Relaxed structures: Fd-3m C(100) on Pna21 ZnSiN2(010)

4 cells of C(100) on 1 of ZnSiN2(010), with [01-1] along [001]; the film is strained by +3.9% and −0.3% in the plane and −0.4% along its normal. The learned potential PET-MAD placed the film on the substrate, for up to three pairs of terminations. DFT then relaxed up to 6 Å on each side of the interface, with the rest of the substrate held and the rest of the film rigid, and the same atoms of each slab alone.

The interface (C64H8N24Si12Zn12), relaxed in r2SCAN+rVV10:
120
Lattice="5.0186 0 0 0 5.2289 0 0 0 46.08" pbc="T T F"
N 3.021 2.119 6.544
Zn 4.898 2.077 6.837
N 0.799 0.33 6.943
Si 2.425 0.675 7.051
N 3.295 4.924 8.135
Zn 2.499 3.094 8.226
Si 0.018 4.845 8.299
N 0.479 3.181 8.474
N 0.472 0.561 9.715
Zn 2.509 0.447 9.915
Si 5.011 2.239 9.871
N 3.272 2.33 10.019
N 0.766 2.91 11.27
Si 2.505 2.994 11.424
Zn 0 4.793 11.431
N 2.985 4.665 11.595
N 2.985 2.051 12.82
Si 2.506 0.38 12.987
Zn 0 2.178 12.991
N 0.771 0.291 13.151
N 3.28 4.938 14.386
Zn 2.51 3.051 14.546
Si 5.015 4.849 14.55
N 0.476 3.178 14.717
N 0.476 0.563 15.942
Zn 2.51 0.436 16.114
Si 5.015 2.235 16.11
N 3.28 2.323 16.273
N 0.771 2.906 17.508
Si 2.506 2.994 17.672
Zn 0 4.792 17.668
N 2.985 4.665 17.839
N 2.99 2.058 19.068
Si 2.506 0.383 19.228
Zn 0.01 2.18 19.259
N 0.768 0.284 19.374
N 3.273 4.952 20.63
Zn 2.51 3.073 20.773
Si 5.007 4.853 20.778
N 0.493 3.193 21.035
N 0.479 0.581 22.121
Zn 2.505 0.491 22.379
Si 4.996 2.209 22.399
N 3.266 2.388 22.501
Zn 0.06 4.744 23.775
N 0.745 2.75 23.926
Si 2.548 3.094 23.908
N 3.003 4.779 24.078
C 2.955 0.348 25.375
C 0.455 0.449 25.4
C 0.484 2.089 25.365
C 2.956 2.099 25.385
C 1.7 0.071 26.211
C 4.221 0.09 26.226
C 1.711 2.448 26.235
C 4.223 2.475 26.17
C 1.708 3.885 27.02
C 4.226 3.895 27.006
C 1.713 1.262 27.209
C 4.216 1.28 27.194
C 0.456 3.884 27.938
C 2.969 3.889 27.933
C 0.453 1.272 28.049
C 2.966 1.286 28.053
C 0.454 2.586 28.882
C 2.965 2.593 28.884
C 0.453 5.19 28.882
C 2.968 5.193 28.88
C 1.71 2.582 29.768
C 4.219 2.582 29.768
C 1.71 5.197 29.768
C 4.219 5.197 29.768
C 1.71 1.275 30.655
C 4.22 1.275 30.655
C 1.71 3.889 30.655
C 4.22 3.889 30.655
C 0.455 1.275 31.541
C 2.964 1.275 31.541
C 0.455 3.889 31.541
C 2.964 3.889 31.541
C 0.456 2.582 32.428
C 2.965 2.582 32.428
C 0.456 5.197 32.428
C 2.965 5.197 32.428
C 1.71 2.582 33.314
C 4.219 2.582 33.314
C 1.71 5.197 33.314
C 4.219 5.197 33.314
C 1.71 1.275 34.201
C 4.22 1.275 34.201
C 1.71 3.889 34.201
C 4.22 3.889 34.201
C 0.456 1.275 35.083
C 2.965 1.275 35.083
C 0.456 3.889 35.083
C 2.965 3.889 35.083
C 0.456 2.582 35.967
C 2.966 2.582 35.967
C 0.456 5.196 35.967
C 2.966 5.196 35.967
C 1.711 2.579 36.847
C 4.22 2.579 36.847
C 1.711 5.193 36.847
C 4.22 5.193 36.847
C 1.712 1.268 37.743
C 4.221 1.268 37.743
C 1.712 3.883 37.743
C 4.221 3.883 37.743
C 0.457 1.421 38.58
C 2.966 1.421 38.58
C 0.457 4.035 38.58
C 2.966 4.035 38.58
H 0.452 2.42 38.873
H 2.961 2.42 38.873
H 0.452 5.034 38.873
H 2.961 5.034 38.873
H 0.462 0.962 39.567
H 2.971 0.962 39.567
H 0.462 3.577 39.567
H 2.971 3.577 39.567

The strained slab of Fd-3m C(100) alone (C64H8), relaxed in r2SCAN+rVV10:
72
Lattice="5.0186 0 0 0 5.2289 0 0 0 28" pbc="T T F"
C 2.962 1.956 6.95
C 0.45 0.576 6.953
C 2.959 0.575 6.952
C 0.454 1.957 6.95
C 1.705 0.076 7.625
C 4.214 0.077 7.624
C 1.708 2.457 7.621
C 4.217 2.456 7.618
C 1.709 3.88 8.416
C 4.216 3.879 8.413
C 1.709 1.268 8.7
C 4.219 1.269 8.699
C 0.451 3.878 9.356
C 2.964 3.877 9.359
C 0.454 1.269 9.526
C 2.965 1.267 9.526
C 0.453 2.586 10.335
C 2.963 2.584 10.335
C 0.454 5.176 10.33
C 2.962 5.175 10.331
C 1.708 2.574 11.216
C 4.217 2.574 11.216
C 1.708 5.189 11.216
C 4.217 5.189 11.216
C 1.708 1.267 12.103
C 4.218 1.267 12.103
C 1.708 3.881 12.103
C 4.218 3.881 12.103
C 0.453 1.267 12.989
C 2.963 1.267 12.989
C 0.453 3.881 12.989
C 2.963 3.881 12.989
C 0.454 2.574 13.876
C 2.963 2.574 13.876
C 0.454 5.189 13.876
C 2.963 5.189 13.876
C 1.708 2.574 14.762
C 4.217 2.574 14.762
C 1.708 5.189 14.762
C 4.217 5.189 14.762
C 1.708 1.267 15.649
C 4.218 1.267 15.649
C 1.708 3.881 15.649
C 4.218 3.881 15.649
C 0.454 1.266 16.53
C 2.963 1.266 16.53
C 0.454 3.881 16.53
C 2.963 3.881 16.53
C 0.455 2.574 17.415
C 2.964 2.574 17.415
C 0.455 5.188 17.415
C 2.964 5.188 17.415
C 1.709 2.571 18.295
C 4.219 2.571 18.295
C 1.709 5.185 18.295
C 4.219 5.185 18.295
C 1.71 1.26 19.191
C 4.219 1.26 19.191
C 1.71 3.875 19.191
C 4.219 3.875 19.191
C 0.455 1.413 20.028
C 2.964 1.413 20.028
C 0.455 4.027 20.028
C 2.964 4.027 20.028
H 0.45 2.412 20.321
H 2.96 2.412 20.321
H 0.45 5.026 20.321
H 2.96 5.026 20.321
H 0.46 0.954 21.015
H 2.969 0.954 21.015
H 0.46 3.569 21.015
H 2.969 3.569 21.015
